Relaxed structures from a DFT study of the reaction Ge (second layer) + Si (top layer) → Ge (top layer) + Si (second layer) (direct exchange between the top two layers; the two bonded atoms swap places directly, with no adatom or vacancy to help) on clean Si(001)-2×1, strained by −3.0% in its plane

They can include metastable forms and reference structures, such as a clean host or a free molecule. Learned potentials proposed many of the starting structures, and made any amorphous part.

A slab (GeH32Si111), relaxed in r2SCAN+rVV10 with the first 64 atoms held:
144
Lattice="14.9135 0 0 0 14.9135 0 0 0 22.5" pbc="T T F"
H 1.864 0.753 6
H 5.593 0.753 6
H 9.321 0.753 6
H 13.049 0.753 6
H 1.864 2.975 6
H 5.593 2.975 6
H 9.321 2.975 6
H 13.049 2.975 6
H 1.864 4.482 6
H 5.593 4.482 6
H 9.321 4.482 6
H 13.049 4.482 6
H 1.864 6.704 6
H 5.593 6.704 6
H 9.321 6.704 6
H 13.049 6.704 6
H 1.864 8.21 6
H 5.593 8.21 6
H 9.321 8.21 6
H 13.049 8.21 6
H 1.864 10.432 6
H 5.593 10.432 6
H 9.321 10.432 6
H 13.049 10.432 6
H 1.864 11.938 6
H 5.593 11.938 6
H 9.321 11.938 6
H 13.049 11.938 6
H 1.864 14.16 6
H 5.593 14.16 6
H 9.321 14.16 6
H 13.049 14.16 6
Si 1.864 1.864 6.993
Si 5.593 1.864 6.993
Si 9.321 1.864 6.993
Si 13.049 1.864 6.993
Si 1.864 5.593 6.993
Si 5.593 5.593 6.993
Si 9.321 5.593 6.993
Si 13.049 5.593 6.993
Si 1.864 9.321 6.993
Si 5.593 9.321 6.993
Si 9.321 9.321 6.993
Si 13.049 9.321 6.993
Si 1.864 13.049 6.993
Si 5.593 13.049 6.993
Si 9.321 13.049 6.993
Si 13.049 13.049 6.993
Si 0 1.864 8.38
Si 3.728 1.864 8.38
Si 7.457 1.864 8.38
Si 11.185 1.864 8.38
Si 0 5.593 8.38
Si 3.728 5.593 8.38
Si 7.457 5.593 8.38
Si 11.185 5.593 8.38
Si 0 9.321 8.38
Si 3.728 9.321 8.38
Si 7.457 9.321 8.38
Si 11.185 9.321 8.38
Si 0 13.049 8.38
Si 3.728 13.049 8.38
Si 7.457 13.049 8.38
Si 11.185 13.049 8.38
Si 3.748 0 9.766
Si 7.395 0 9.77
Si 11.205 0 9.764
Si 14.853 0 9.769
Si 3.787 3.727 9.768
Si 7.438 3.729 9.766
Si 11.245 3.728 9.77
Si 14.892 3.729 9.765
Si 3.744 7.458 9.764
Si 7.395 7.456 9.771
Si 11.201 7.457 9.766
Si 14.849 7.457 9.769
Si 3.795 11.185 9.77
Si 7.441 11.185 9.767
Si 11.249 11.185 9.769
Si 14.899 11.186 9.765
Si 1.842 0.001 11.064
Si 1.883 3.73 11.062
Si 9.342 3.728 11.067
Si 1.839 7.459 11.063
Si 9.298 7.453 11.069
Si 1.891 11.188 11.064
Si 9.347 11.181 11.065
Si 9.301 14.912 11.061
Si 5.563 0 11.248
Si 13.021 0.001 11.243
Si 5.618 3.722 11.242
Si 13.077 3.731 11.246
Si 5.559 7.461 11.244
Si 13.017 7.458 11.245
Si 5.627 11.183 11.249
Si 13.084 11.188 11.243
Si 1.864 1.866 12.425
Si 9.323 1.861 12.426
Si 1.85 5.594 12.425
Si 9.325 5.59 12.432
Si 1.868 9.323 12.426
Si 9.327 9.318 12.432
Si 9.324 13.048 12.425
Si 1.867 13.051 12.429
Si 5.594 1.863 12.681
Si 13.05 1.864 12.673
Si 5.552 5.589 12.658
Si 13.043 5.595 12.677
Si 5.599 9.319 12.684
Si 13.055 9.325 12.672
Si 5.595 13.048 12.677
Si 13.053 13.052 12.674
Si 0.087 1.746 13.976
Si 7.55 1.732 13.977
Si 3.639 1.983 13.977
Si 11.101 1.987 13.977
Si 3.621 5.47 13.977
Si 11.094 5.482 13.982
Si 0.078 5.712 13.979
Ge 7.502 5.701 14.021
Si 0.091 9.204 13.975
Si 7.554 9.21 13.987
Si 3.643 9.438 13.979
Si 11.11 9.451 13.978
Si 3.644 12.93 13.981
Si 11.101 12.938 13.975
Si 0.089 13.169 13.978
Si 7.548 13.168 13.977
Si 2.739 -0.001 14.72
Si 10.195 0.004 14.72
Si 0.985 3.73 14.721
Si 8.464 3.698 14.746
Si 2.732 7.458 14.72
Si 10.209 7.474 14.729
Si 0.992 11.186 14.722
Si 8.458 11.192 14.718
Si 0.535 0.001 15.514
Si 3.187 3.726 15.518
Si 10.671 3.729 15.522
Si 0.529 7.459 15.514
Si 3.195 11.183 15.516
Si 10.66 11.195 15.516
Si 7.994 14.907 15.52
Si 8.014 7.498 15.558

A slab (GeH32Si111), relaxed in r2SCAN+rVV10 with the first 64 atoms held:
144
Lattice="14.9135 0 0 0 14.9135 0 0 0 22.5" pbc="T T F"
H 1.864 0.753 6
H 5.593 0.753 6
H 9.321 0.753 6
H 13.049 0.753 6
H 1.864 2.975 6
H 5.593 2.975 6
H 9.321 2.975 6
H 13.049 2.975 6
H 1.864 4.482 6
H 5.593 4.482 6
H 9.321 4.482 6
H 13.049 4.482 6
H 1.864 6.704 6
H 5.593 6.704 6
H 9.321 6.704 6
H 13.049 6.704 6
H 1.864 8.21 6
H 5.593 8.21 6
H 9.321 8.21 6
H 13.049 8.21 6
H 1.864 10.432 6
H 5.593 10.432 6
H 9.321 10.432 6
H 13.049 10.432 6
H 1.864 11.938 6
H 5.593 11.938 6
H 9.321 11.938 6
H 13.049 11.938 6
H 1.864 14.16 6
H 5.593 14.16 6
H 9.321 14.16 6
H 13.049 14.16 6
Si 1.864 1.864 6.993
Si 5.593 1.864 6.993
Si 9.321 1.864 6.993
Si 13.049 1.864 6.993
Si 1.864 5.593 6.993
Si 5.593 5.593 6.993
Si 9.321 5.593 6.993
Si 13.049 5.593 6.993
Si 1.864 9.321 6.993
Si 5.593 9.321 6.993
Si 9.321 9.321 6.993
Si 13.049 9.321 6.993
Si 1.864 13.049 6.993
Si 5.593 13.049 6.993
Si 9.321 13.049 6.993
Si 13.049 13.049 6.993
Si 0 1.864 8.38
Si 3.728 1.864 8.38
Si 7.457 1.864 8.38
Si 11.185 1.864 8.38
Si 0 5.593 8.38
Si 3.728 5.593 8.38
Si 7.457 5.593 8.38
Si 11.185 5.593 8.38
Si 0 9.321 8.38
Si 3.728 9.321 8.38
Si 7.457 9.321 8.38
Si 11.185 9.321 8.38
Si 0 13.049 8.38
Si 3.728 13.049 8.38
Si 7.457 13.049 8.38
Si 11.185 13.049 8.38
Si 3.79 0 9.768
Si 7.438 0 9.765
Si 11.249 0 9.769
Si 14.895 0 9.765
Si 3.746 3.728 9.764
Si 7.396 3.729 9.771
Si 11.204 3.728 9.766
Si 14.852 3.728 9.769
Si 3.792 7.457 9.771
Si 7.438 7.457 9.766
Si 11.246 7.457 9.772
Si 14.895 7.457 9.766
Si 3.746 11.186 9.764
Si 7.396 11.184 9.77
Si 11.205 11.185 9.765
Si 14.852 11.185 9.769
Si 1.887 0.001 11.063
Si 9.345 0 11.061
Si 1.842 3.729 11.063
Si 9.3 3.726 11.066
Si 1.888 7.458 11.063
Si 9.342 7.457 11.067
Si 1.841 11.186 11.064
Si 9.301 11.182 11.065
Si 5.622 0.001 11.244
Si 13.08 -0.001 11.246
Si 5.561 3.727 11.244
Si 13.02 3.726 11.245
Si 5.625 7.458 11.249
Si 13.08 7.456 11.247
Si 5.561 11.188 11.244
Si 13.021 11.186 11.244
Si 1.864 1.865 12.426
Si 9.322 1.861 12.429
Si 1.865 5.594 12.425
Si 9.327 5.592 12.429
Si 1.866 9.322 12.427
Si 9.327 9.32 12.433
Si 9.324 13.049 12.421
Si 1.865 13.051 12.427
Si 5.591 1.864 12.675
Si 13.05 1.863 12.676
Si 5.59 5.589 12.676
Si 13.052 5.589 12.675
Si 5.591 9.326 12.676
Si 13.051 9.323 12.675
Si 13.051 13.049 12.676
Si 5.591 13.052 12.674
Si 3.64 1.746 13.978
Si 11.1 1.743 13.981
Si 0.088 1.981 13.977
Si 7.542 1.981 13.977
Si 7.546 5.443 13.964
Si 0.089 5.472 13.977
Si 3.639 5.71 13.977
Si 11.105 5.708 13.98
Si 3.641 9.205 13.979
Si 11.107 9.201 13.986
Si 0.089 9.439 13.977
Si 7.544 9.48 13.969
Si 0.089 12.928 13.978
Si 7.547 12.942 13.968
Si 3.641 13.169 13.978
Si 11.097 13.165 13.974
Si 8.453 0.005 14.716
Si 2.736 3.728 14.722
Si 10.196 3.725 14.721
Si 0.992 7.455 14.719
Si 2.738 11.187 14.723
Si 10.194 11.183 14.721
Si 0.993 14.911 14.72
Ge 8.421 7.461 14.802
Si 3.195 0.001 15.515
Si 0.533 3.727 15.515
Si 7.992 3.72 15.512
Si 3.195 7.457 15.514
Si 10.714 7.452 15.536
Si 0.535 11.184 15.515
Si 7.991 11.208 15.512
Si 10.653 14.909 15.515

A slab (GeH32Si111), relaxed in r2SCAN+rVV10 with the first 64 atoms held:
144
Lattice="14.9135 0 0 0 14.9135 0 0 0 22.5" pbc="T T F"
H 1.864 0.753 6
H 5.593 0.753 6
H 9.321 0.753 6
H 13.049 0.753 6
H 1.864 2.975 6
H 5.593 2.975 6
H 9.321 2.975 6
H 13.049 2.975 6
H 1.864 4.482 6
H 5.593 4.482 6
H 9.321 4.482 6
H 13.049 4.482 6
H 1.864 6.704 6
H 5.593 6.704 6
H 9.321 6.704 6
H 13.049 6.704 6
H 1.864 8.21 6
H 5.593 8.21 6
H 9.321 8.21 6
H 13.049 8.21 6
H 1.864 10.432 6
H 5.593 10.432 6
H 9.321 10.432 6
H 13.049 10.432 6
H 1.864 11.938 6
H 5.593 11.938 6
H 9.321 11.938 6
H 13.049 11.938 6
H 1.864 14.16 6
H 5.593 14.16 6
H 9.321 14.16 6
H 13.049 14.16 6
Si 1.864 1.864 6.993
Si 5.593 1.864 6.993
Si 9.321 1.864 6.993
Si 13.049 1.864 6.993
Si 1.864 5.593 6.993
Si 5.593 5.593 6.993
Si 9.321 5.593 6.993
Si 13.049 5.593 6.993
Si 1.864 9.321 6.993
Si 5.593 9.321 6.993
Si 9.321 9.321 6.993
Si 13.049 9.321 6.993
Si 1.864 13.049 6.993
Si 5.593 13.049 6.993
Si 9.321 13.049 6.993
Si 13.049 13.049 6.993
Si 0 1.864 8.38
Si 3.728 1.864 8.38
Si 7.457 1.864 8.38
Si 11.185 1.864 8.38
Si 0 5.593 8.38
Si 3.728 5.593 8.38
Si 7.457 5.593 8.38
Si 11.185 5.593 8.38
Si 0 9.321 8.38
Si 3.728 9.321 8.38
Si 7.457 9.321 8.38
Si 11.185 9.321 8.38
Si 0 13.049 8.38
Si 3.728 13.049 8.38
Si 7.457 13.049 8.38
Si 11.185 13.049 8.38
Si 3.791 -0.001 9.768
Si 7.441 0.001 9.768
Si 11.245 0.001 9.772
Si 14.896 0 9.764
Si 3.749 3.728 9.765
Si 7.394 3.728 9.769
Si 11.206 3.728 9.764
Si 14.853 3.728 9.768
Si 3.791 7.458 9.768
Si 7.441 7.456 9.768
Si 11.244 7.456 9.772
Si 14.896 7.457 9.764
Si 3.745 11.185 9.766
Si 7.392 11.185 9.769
Si 11.202 11.185 9.766
Si 14.85 11.185 9.769
Si 1.888 0 11.062
Si 9.344 0.007 11.074
Si 1.843 3.729 11.062
Si 9.3 3.726 11.059
Si 1.887 7.458 11.062
Si 9.344 7.451 11.074
Si 1.84 11.186 11.064
Si 9.295 11.183 11.062
Si 5.622 -0.001 11.243
Si 5.563 3.729 11.246
Si 13.022 3.727 11.243
Si 5.622 7.46 11.243
Si 13.081 7.458 11.243
Si 5.56 11.186 11.246
Si 13.018 11.184 11.246
Si 13.081 14.911 11.243
Si 1.866 1.865 12.425
Si 9.32 1.876 12.44
Si 1.866 5.593 12.424
Si 9.319 5.579 12.434
Si 1.864 9.322 12.427
Si 9.318 9.322 12.431
Si 9.319 13.047 12.426
Si 1.865 13.051 12.426
Si 5.593 1.862 12.673
Si 13.055 1.862 12.67
Si 5.593 5.597 12.672
Si 13.055 5.593 12.67
Si 5.592 9.323 12.676
Si 13.049 9.32 12.676
Si 5.592 13.05 12.676
Si 13.05 13.048 12.676
Si 3.643 1.746 13.975
Si 11.111 1.75 13.978
Si 0.091 1.981 13.975
Si 7.536 1.984 13.983
Si 0.09 5.472 13.975
Si 7.539 5.481 13.977
Si 3.642 5.712 13.975
Si 11.107 5.702 13.972
Si 3.641 9.204 13.978
Si 11.098 9.203 13.979
Si 0.088 9.438 13.978
Si 7.54 9.449 13.985
Si 0.088 12.928 13.978
Si 7.543 12.929 13.978
Si 3.64 13.168 13.978
Si 11.096 13.163 13.974
Si 8.447 0.002 14.706
Si 2.739 3.729 14.718
Si 10.222 3.726 14.741
Si 0.993 7.455 14.718
Si 8.447 7.462 14.705
Si 2.738 11.186 14.723
Si 10.193 11.183 14.726
Si 0.994 14.911 14.718
Si 3.196 0.001 15.514
Si 10.647 -0.001 15.505
Si 0.536 3.726 15.512
Si 3.195 7.457 15.514
Si 10.647 7.45 15.504
Si 0.535 11.184 15.515
Si 7.991 11.19 15.521
Ge 7.958 3.734 15.637

A slab (GeH32Si111), relaxed in r2SCAN+rVV10 with the first 64 atoms held:
144
Lattice="14.9135 0 0 0 14.9135 0 0 0 22.5" pbc="T T F"
H 1.864 0.753 6
H 5.593 0.753 6
H 9.321 0.753 6
H 13.049 0.753 6
H 1.864 2.975 6
H 5.593 2.975 6
H 9.321 2.975 6
H 13.049 2.975 6
H 1.864 4.482 6
H 5.593 4.482 6
H 9.321 4.482 6
H 13.049 4.482 6
H 1.864 6.704 6
H 5.593 6.704 6
H 9.321 6.704 6
H 13.049 6.704 6
H 1.864 8.21 6
H 5.593 8.21 6
H 9.321 8.21 6
H 13.049 8.21 6
H 1.864 10.432 6
H 5.593 10.432 6
H 9.321 10.432 6
H 13.049 10.432 6
H 1.864 11.938 6
H 5.593 11.938 6
H 9.321 11.938 6
H 13.049 11.938 6
H 1.864 14.16 6
H 5.593 14.16 6
H 9.321 14.16 6
H 13.049 14.16 6
Si 1.864 1.864 6.993
Si 5.593 1.864 6.993
Si 9.321 1.864 6.993
Si 13.049 1.864 6.993
Si 1.864 5.593 6.993
Si 5.593 5.593 6.993
Si 9.321 5.593 6.993
Si 13.049 5.593 6.993
Si 1.864 9.321 6.993
Si 5.593 9.321 6.993
Si 9.321 9.321 6.993
Si 13.049 9.321 6.993
Si 1.864 13.049 6.993
Si 5.593 13.049 6.993
Si 9.321 13.049 6.993
Si 13.049 13.049 6.993
Si 0 1.864 8.38
Si 3.728 1.864 8.38
Si 7.457 1.864 8.38
Si 11.185 1.864 8.38
Si 0 5.593 8.38
Si 3.728 5.593 8.38
Si 7.457 5.593 8.38
Si 11.185 5.593 8.38
Si 0 9.321 8.38
Si 3.728 9.321 8.38
Si 7.457 9.321 8.38
Si 11.185 9.321 8.38
Si 0 13.049 8.38
Si 3.728 13.049 8.38
Si 7.457 13.049 8.38
Si 11.185 13.049 8.38
Si 3.794 0.001 9.77
Si 7.441 0.001 9.767
Si 11.249 0 9.769
Si 14.899 0 9.765
Si 3.745 3.727 9.764
Si 7.395 3.729 9.771
Si 11.201 3.727 9.767
Si 14.849 3.728 9.769
Si 3.787 7.458 9.768
Si 7.437 7.457 9.766
Si 11.245 7.457 9.77
Si 14.891 7.457 9.765
Si 3.749 11.185 9.767
Si 7.395 11.185 9.77
Si 11.206 11.185 9.764
Si 14.853 11.185 9.769
Si 1.891 0.001 11.063
Si 9.347 0.003 11.064
Si 1.839 3.728 11.062
Si 9.298 3.727 11.069
Si 1.883 7.459 11.062
Si 9.342 7.456 11.067
Si 1.843 11.186 11.064
Si 9.301 11.183 11.061
Si 5.627 0.004 11.249
Si 5.559 3.725 11.244
Si 13.017 3.726 11.246
Si 5.618 7.464 11.242
Si 13.077 7.454 11.247
Si 5.564 11.186 11.248
Si 13.021 11.183 11.244
Si 13.083 14.91 11.243
Si 1.868 1.865 12.426
Si 9.327 1.863 12.436
Si 1.849 5.593 12.423
Si 9.327 5.592 12.427
Si 1.865 9.322 12.427
Si 9.323 9.322 12.429
Si 9.325 13.048 12.421
Si 1.868 13.051 12.428
Si 5.599 1.867 12.684
Si 13.055 1.859 12.672
Si 5.552 5.597 12.658
Si 13.043 5.589 12.678
Si 5.595 9.323 12.681
Si 13.05 9.32 12.674
Si 13.053 13.046 12.675
Si 5.596 13.052 12.678
Si 3.643 1.748 13.98
Si 11.112 1.733 13.982
Si 0.091 1.978 13.975
Si 7.552 1.98 13.991
Si 0.079 5.469 13.979
Ge 7.507 5.489 14.015
Si 3.619 5.715 13.975
Si 11.093 5.702 13.979
Si 3.64 9.203 13.979
Si 11.103 9.198 13.98
Si 0.088 9.437 13.976
Si 7.549 9.458 13.982
Si 0.09 12.926 13.978
Si 7.552 12.935 13.972
Si 3.644 13.169 13.98
Si 11.1 13.16 13.972
Si 2.728 3.727 14.719
Si 10.209 3.71 14.73
Si 0.987 7.452 14.719
Si 8.467 7.493 14.745
Si 2.74 11.187 14.723
Si 10.196 11.181 14.722
Si 0.995 14.909 14.72
Si 8.461 14.912 14.716
Si 3.196 0.001 15.516
Si 0.528 3.723 15.515
Si 3.188 7.458 15.517
Si 10.674 7.454 15.523
Si 0.536 11.181 15.514
Si 7.995 11.2 15.519
Si 10.662 14.901 15.517
Si 8.015 3.695 15.557
